Relaxed structures: Pm-3m ScRh3(100) on Fm-3m Au(111)

6 cells of ScRh3(100) on 12 of Au(111), with [012] along [10-1]; the film is strained by +1.8% and −5.0% in the plane and +2.0% along its normal. The learned potential PET-MAD placed the film on the substrate, for up to three pairs of terminations. DFT then relaxed up to 6 Å on each side of the interface, with the rest of the substrate held and the rest of the film rigid, and the same atoms of each slab alone.

The interface (60 Au, 54 Rh and 18 Sc atoms), relaxed in r2SCAN+rVV10:
132
Lattice="-8.722 0 0 2.9074 -10.0714 0 0 0 35.84" pbc="T T F"
Au -5.813 -8.396 7.082
Au -2.906 -8.396 7.082
Au 0.001 -8.396 7.082
Au -4.359 -5.878 7.082
Au -1.452 -5.878 7.082
Au 1.455 -5.878 7.082
Au -5.813 -3.36 7.082
Au -2.906 -3.36 7.082
Au 0.001 -3.36 7.082
Au -7.267 -0.842 7.082
Au -4.36 -0.842 7.082
Au -1.452 -0.842 7.082
Au -4.361 -7.558 9.51
Au -1.453 -7.558 9.51
Au 1.454 -7.558 9.51
Au -5.815 -5.04 9.51
Au -2.907 -5.04 9.51
Au 0 -5.04 9.51
Au -7.268 -2.522 9.51
Au -4.361 -2.522 9.51
Au -1.454 -2.522 9.51
Au -5.814 -0.004 9.51
Au -2.907 -0.004 9.51
Au 0 -0.004 9.51
Au -4.361 -9.232 11.881
Au -1.454 -9.232 11.881
Au 1.454 -9.232 11.881
Au -5.815 -6.714 11.881
Au -2.907 -6.714 11.881
Au 0 -6.714 11.881
Au -7.268 -4.196 11.881
Au -4.361 -4.196 11.881
Au -1.454 -4.196 11.881
Au -5.815 -1.679 11.881
Au -2.907 -1.679 11.881
Au 0 -1.679 11.881
Au -5.743 -8.414 14.23
Au -4.269 -5.943 14.23
Au -1.395 -5.857 14.232
Au 1.513 -5.858 14.207
Au -5.857 -3.418 14.216
Au -2.946 -3.385 14.234
Au -0.075 -3.324 14.229
Au -7.327 -0.881 14.233
Au -2.808 -8.456 14.272
Au -1.54 -0.816 14.275
Au 0.068 -8.348 14.355
Au -4.419 -0.915 14.368
Au -4.173 -7.894 16.695
Au -1.48 -7.128 16.743
Au -2.165 -4.592 16.74
Au -2.852 -2.054 16.745
Au -0.17 -1.258 16.716
Au -6.261 -0.327 16.748
Au -0.717 -9.628 16.784
Au 1.914 -8.825 16.762
Au -4.914 -5.375 16.814
Au 0.571 -3.776 16.829
Au 1.175 -6.319 16.861
Au -5.516 -2.831 16.851
Rh -5.077 -9.613 18.892
Rh 0.232 -7.957 18.935
Rh -3.15 -6.261 18.895
Rh -1.191 -2.901 18.901
Rh -4.573 -1.206 18.933
Sc -2.43 -8.764 18.976
Sc -5.81 -7.112 18.989
Sc -0.505 -5.431 18.988
Rh -6.53 -4.578 18.963
Sc -3.838 -3.732 18.986
Sc -7.249 -2.042 18.991
Sc -1.911 -0.397 18.98
Rh -0.717 -9.615 20.916
Rh 1.945 -8.78 20.913
Rh -4.11 -7.937 20.914
Rh -1.453 -7.1 20.916
Rh 1.216 -6.258 20.91
Rh -4.828 -5.421 20.912
Rh -2.171 -4.58 20.919
Rh 0.489 -3.739 20.912
Rh -5.555 -2.901 20.911
Rh -2.89 -2.06 20.915
Rh -0.228 -1.222 20.915
Rh -6.284 -0.379 20.913
Rh -5.077 -9.616 22.893
Sc -2.413 -8.776 22.887
Rh 0.252 -7.936 22.895
Sc -5.807 -7.096 22.882
Rh -3.139 -6.258 22.897
Sc -0.473 -5.419 22.885
Rh -6.531 -4.58 22.895
Sc -3.868 -3.739 22.885
Rh -1.202 -2.902 22.896
Sc -7.256 -2.063 22.884
Rh -4.593 -1.223 22.896
Sc -1.928 -0.382 22.887
Rh -0.718 -9.616 24.867
Rh 1.95 -8.775 24.871
Rh -4.11 -7.937 24.867
Rh -1.442 -7.097 24.871
Rh 1.22 -6.258 24.867
Rh -4.834 -5.418 24.871
Rh -2.172 -4.58 24.867
Rh 0.496 -3.74 24.871
Rh -5.564 -2.901 24.867
Rh -2.896 -2.061 24.871
Rh -0.233 -1.223 24.867
Rh -6.288 -0.383 24.871
Rh -5.077 -9.613 26.839
Sc -2.412 -8.771 26.819
Rh 0.253 -7.934 26.839
Sc -5.804 -7.093 26.819
Rh -3.139 -6.256 26.839
Sc -0.474 -5.414 26.819
Rh -6.531 -4.577 26.839
Sc -3.866 -3.736 26.819
Rh -1.201 -2.899 26.839
Sc -7.258 -2.057 26.819
Rh -4.593 -1.22 26.839
Sc -1.928 -0.379 26.819
Rh -0.718 -9.617 28.721
Rh 1.952 -8.776 28.732
Rh -4.11 -7.938 28.721
Rh -1.44 -7.097 28.732
Rh 1.221 -6.26 28.721
Rh -4.832 -5.419 28.732
Rh -2.171 -4.581 28.721
Rh 0.498 -3.74 28.732
Rh -5.563 -2.903 28.721
Rh -2.893 -2.061 28.732
Rh -0.233 -1.224 28.721
Rh -6.285 -0.383 28.732

The strained slab of Pm-3m ScRh3(100) alone (54 Rh and 18 Sc atoms), relaxed in r2SCAN+rVV10:
72
Lattice="-8.722 0 0 2.9074 -10.0714 0 0 0 23.04" pbc="T T F"
Sc -2.415 -8.779 6.561
Sc -5.806 -7.101 6.561
Sc -0.476 -5.422 6.561
Sc -3.868 -3.744 6.561
Sc -7.26 -2.065 6.561
Sc -1.93 -0.387 6.561
Rh -5.079 -9.618 6.707
Rh 0.251 -7.94 6.707
Rh -3.141 -6.261 6.707
Rh -6.533 -4.583 6.707
Rh -1.203 -2.904 6.707
Rh -4.595 -1.226 6.707
Rh -0.719 -9.619 8.592
Rh 1.947 -8.779 8.596
Rh -4.11 -7.94 8.592
Rh -1.445 -7.101 8.596
Rh 1.22 -6.262 8.592
Rh -4.837 -5.422 8.596
Rh -2.172 -4.583 8.592
Rh 0.493 -3.744 8.596
Rh -5.564 -2.905 8.592
Rh -2.899 -2.065 8.596
Rh -0.234 -1.226 8.592
Rh -6.291 -0.387 8.596
Rh -5.079 -9.619 10.592
Sc -2.415 -8.779 10.559
Rh 0.251 -7.94 10.592
Sc -5.806 -7.101 10.559
Rh -3.141 -6.262 10.592
Sc -0.476 -5.422 10.559
Rh -6.533 -4.583 10.592
Sc -3.868 -3.744 10.559
Rh -1.203 -2.905 10.592
Sc -7.26 -2.065 10.559
Rh -4.595 -1.226 10.592
Sc -1.93 -0.387 10.559
Rh -0.72 -9.619 12.546
Rh -4.112 -7.941 12.546
Rh 1.218 -6.262 12.546
Rh -2.174 -4.583 12.546
Rh -5.566 -2.905 12.546
Rh -0.235 -1.226 12.546
Rh 1.948 -8.779 12.551
Rh -1.444 -7.1 12.551
Rh -4.836 -5.422 12.551
Rh 0.494 -3.743 12.551
Rh -2.898 -2.065 12.551
Rh -6.29 -0.386 12.551
Rh -5.079 -9.617 14.519
Sc -2.414 -8.775 14.498
Rh 0.251 -7.938 14.519
Sc -5.806 -7.097 14.498
Rh -3.141 -6.26 14.519
Sc -0.476 -5.418 14.498
Rh -6.533 -4.581 14.519
Sc -3.868 -3.739 14.498
Rh -1.203 -2.902 14.519
Sc -7.26 -2.061 14.498
Rh -4.595 -1.224 14.519
Sc -1.93 -0.382 14.498
Rh -0.72 -9.621 16.4
Rh 1.95 -8.779 16.412
Rh -4.112 -7.942 16.4
Rh -1.442 -7.101 16.412
Rh 1.218 -6.263 16.4
Rh -4.834 -5.422 16.412
Rh -2.174 -4.585 16.4
Rh 0.496 -3.744 16.412
Rh -5.565 -2.906 16.4
Rh -2.896 -2.065 16.412
Rh -0.235 -1.228 16.4
Rh -6.287 -0.387 16.412

The interface (60 Au, 54 Rh and 18 Sc atoms), relaxed in r2SCAN+rVV10:
132
Lattice="-8.722 0 0 2.9074 -10.0714 0 0 0 35.84" pbc="T T F"
Au -5.813 -8.396 7.071
Au -2.906 -8.396 7.071
Au 0.001 -8.396 7.071
Au -4.359 -5.878 7.071
Au -1.452 -5.878 7.071
Au 1.455 -5.878 7.071
Au -5.813 -3.36 7.071
Au -2.906 -3.36 7.071
Au 0.001 -3.36 7.071
Au -7.267 -0.842 7.071
Au -4.36 -0.842 7.071
Au -1.452 -0.842 7.071
Au -4.361 -7.558 9.499
Au -1.453 -7.558 9.499
Au 1.454 -7.558 9.499
Au -5.815 -5.04 9.499
Au -2.907 -5.04 9.499
Au 0 -5.04 9.499
Au -7.268 -2.522 9.499
Au -4.361 -2.522 9.499
Au -1.454 -2.522 9.499
Au -5.814 -0.004 9.499
Au -2.907 -0.004 9.499
Au 0 -0.004 9.499
Au -4.361 -9.232 11.87
Au -1.454 -9.232 11.87
Au 1.454 -9.232 11.87
Au -5.815 -6.714 11.87
Au -2.907 -6.714 11.87
Au 0 -6.714 11.87
Au -7.268 -4.196 11.87
Au -4.361 -4.196 11.87
Au -1.454 -4.196 11.87
Au -5.815 -1.679 11.87
Au -2.907 -1.679 11.87
Au 0 -1.679 11.87
Au -5.835 -8.391 14.181
Au -2.888 -8.445 14.19
Au -0.003 -8.407 14.205
Au -4.364 -5.882 14.21
Au 1.398 -5.817 14.159
Au -5.741 -3.346 14.22
Au -7.172 -0.852 14.177
Au -1.404 -0.843 14.236
Au -1.479 -5.857 14.253
Au -2.858 -3.378 14.327
Au 0 -3.338 14.258
Au -4.253 -0.886 14.257
Au -4.391 -7.705 16.477
Au -1.516 -7.589 16.521
Au 1.345 -7.33 16.491
Au -5.978 -5.061 16.517
Au -7.2 -2.531 16.524
Au -8.482 -0.037 16.493
Au -5.468 -0.182 16.633
Au 0.291 -9.858 16.697
Au -3.128 -5.255 16.713
Au -0.327 -4.849 16.72
Au -1.456 -2.303 16.712
Au -4.261 -2.726 16.758
Rh -3.864 -9.567 18.846
Rh -0.999 -8.8 18.911
Rh -1.651 -6.259 18.907
Rh 1.095 -5.481 18.899
Rh -5.006 -4.517 18.937
Rh -2.396 -3.746 18.898
Rh 0.239 -2.976 18.895
Rh -5.871 -2.011 18.898
Rh -3.209 -1.257 18.902
Rh 1.7 -8.025 19.001
Rh -4.384 -7.03 19.012
Rh -0.611 -0.476 18.963
Rh -2.682 -7.929 20.843
Sc 0.007 -7.119 20.842
Rh -0.704 -4.602 20.85
Sc -6.783 -3.747 20.84
Rh -7.564 -1.242 20.84
Sc -4.926 -0.374 20.806
Rh 0.674 -9.657 20.887
Sc -5.352 -8.793 20.925
Rh -6.048 -6.26 20.897
Sc -3.362 -5.4 20.887
Rh -4.136 -2.887 20.871
Sc -1.484 -2.103 20.883
Rh -3.651 -9.631 22.831
Rh -1.003 -8.791 22.818
Rh 1.671 -7.948 22.835
Rh -4.358 -7.101 22.845
Rh -1.695 -6.271 22.826
Rh 0.957 -5.429 22.831
Rh -5.104 -4.585 22.831
Rh -2.432 -3.749 22.833
Rh 0.238 -2.915 22.827
Rh -5.833 -2.066 22.814
Rh -3.188 -1.229 22.829
Rh -0.517 -0.407 22.84
Rh 0.711 -9.627 24.817
Sc -5.348 -8.787 24.801
Rh -2.681 -7.949 24.817
Sc -0.018 -7.108 24.801
Rh -6.073 -6.27 24.817
Sc -3.41 -5.43 24.801
Rh -0.743 -4.591 24.817
Sc -6.802 -3.751 24.801
Rh -4.135 -2.913 24.817
Sc -1.472 -2.073 24.801
Rh -7.527 -1.234 24.817
Sc -4.864 -0.394 24.801
Rh -3.65 -9.629 26.779
Rh -0.985 -8.789 26.781
Rh 1.68 -7.951 26.779
Rh -4.377 -7.11 26.781
Rh -1.712 -6.272 26.779
Rh 0.954 -5.432 26.781
Rh -5.104 -4.593 26.779
Rh -2.438 -3.753 26.781
Rh 0.226 -2.915 26.779
Rh -5.83 -2.075 26.781
Rh -3.166 -1.236 26.779
Rh -0.5 -0.396 26.781
Rh 0.715 -9.626 28.707
Sc -5.345 -8.785 28.744
Rh -2.677 -7.947 28.707
Sc -0.015 -7.106 28.744
Rh -6.069 -6.269 28.707
Sc -3.407 -5.428 28.744
Rh -0.739 -4.59 28.707
Sc -6.799 -3.749 28.744
Rh -4.131 -2.912 28.707
Sc -1.469 -2.071 28.744
Rh -7.522 -1.233 28.707
Sc -4.861 -0.392 28.744

The strained slab of Pm-3m ScRh3(100) alone (54 Rh and 18 Sc atoms), relaxed in r2SCAN+rVV10:
72
Lattice="-8.722 0 0 2.9074 -10.0714 0 0 0 23.04" pbc="T T F"
Rh -3.635 -9.622 6.623
Rh -0.97 -8.783 6.63
Rh 1.695 -7.943 6.623
Rh -4.362 -7.104 6.63
Rh -1.697 -6.265 6.623
Rh 0.968 -5.426 6.63
Rh -5.089 -4.586 6.623
Rh -2.424 -3.747 6.63
Rh 0.241 -2.908 6.623
Rh -5.816 -2.068 6.63
Rh -3.151 -1.229 6.623
Rh -0.486 -0.39 6.63
Sc -5.331 -8.782 8.522
Sc -0.001 -7.104 8.522
Sc -3.393 -5.425 8.522
Sc -6.785 -3.747 8.522
Sc -1.455 -2.068 8.522
Sc -4.847 -0.39 8.522
Rh 0.726 -9.622 8.557
Rh -2.666 -7.943 8.557
Rh -6.058 -6.264 8.557
Rh -0.728 -4.586 8.557
Rh -4.12 -2.907 8.557
Rh -7.511 -1.229 8.557
Rh -3.635 -9.622 10.5
Rh -0.97 -8.782 10.504
Rh 1.695 -7.943 10.5
Rh -4.362 -7.104 10.504
Rh -1.697 -6.265 10.5
Rh 0.968 -5.425 10.504
Rh -5.089 -4.586 10.5
Rh -2.424 -3.747 10.504
Rh 0.241 -2.907 10.5
Rh -5.815 -2.068 10.504
Rh -3.151 -1.229 10.5
Rh -0.485 -0.39 10.504
Rh 0.726 -9.622 12.485
Sc -5.333 -8.782 12.468
Rh -2.666 -7.943 12.485
Sc -0.003 -7.103 12.468
Rh -6.057 -6.265 12.485
Sc -3.394 -5.424 12.468
Rh -0.727 -4.586 12.485
Sc -6.786 -3.746 12.468
Rh -4.119 -2.908 12.485
Sc -1.456 -2.067 12.468
Rh -7.511 -1.229 12.485
Sc -4.848 -0.389 12.468
Rh -3.635 -9.624 14.447
Rh -0.969 -8.784 14.448
Rh 1.696 -7.945 14.447
Rh -4.361 -7.105 14.448
Rh -1.696 -6.267 14.447
Rh 0.969 -5.426 14.448
Rh -5.088 -4.588 14.447
Rh -2.423 -3.748 14.448
Rh 0.242 -2.909 14.447
Rh -5.814 -2.069 14.448
Rh -3.15 -1.231 14.447
Rh -0.484 -0.391 14.448
Rh 0.731 -9.621 16.374
Sc -5.329 -8.78 16.412
Rh -2.661 -7.942 16.374
Sc 0.001 -7.101 16.412
Rh -6.053 -6.264 16.374
Sc -3.391 -5.423 16.412
Rh -0.723 -4.585 16.374
Sc -6.783 -3.744 16.412
Rh -4.115 -2.907 16.374
Sc -1.453 -2.066 16.412
Rh -7.507 -1.228 16.374
Sc -4.845 -0.387 16.412
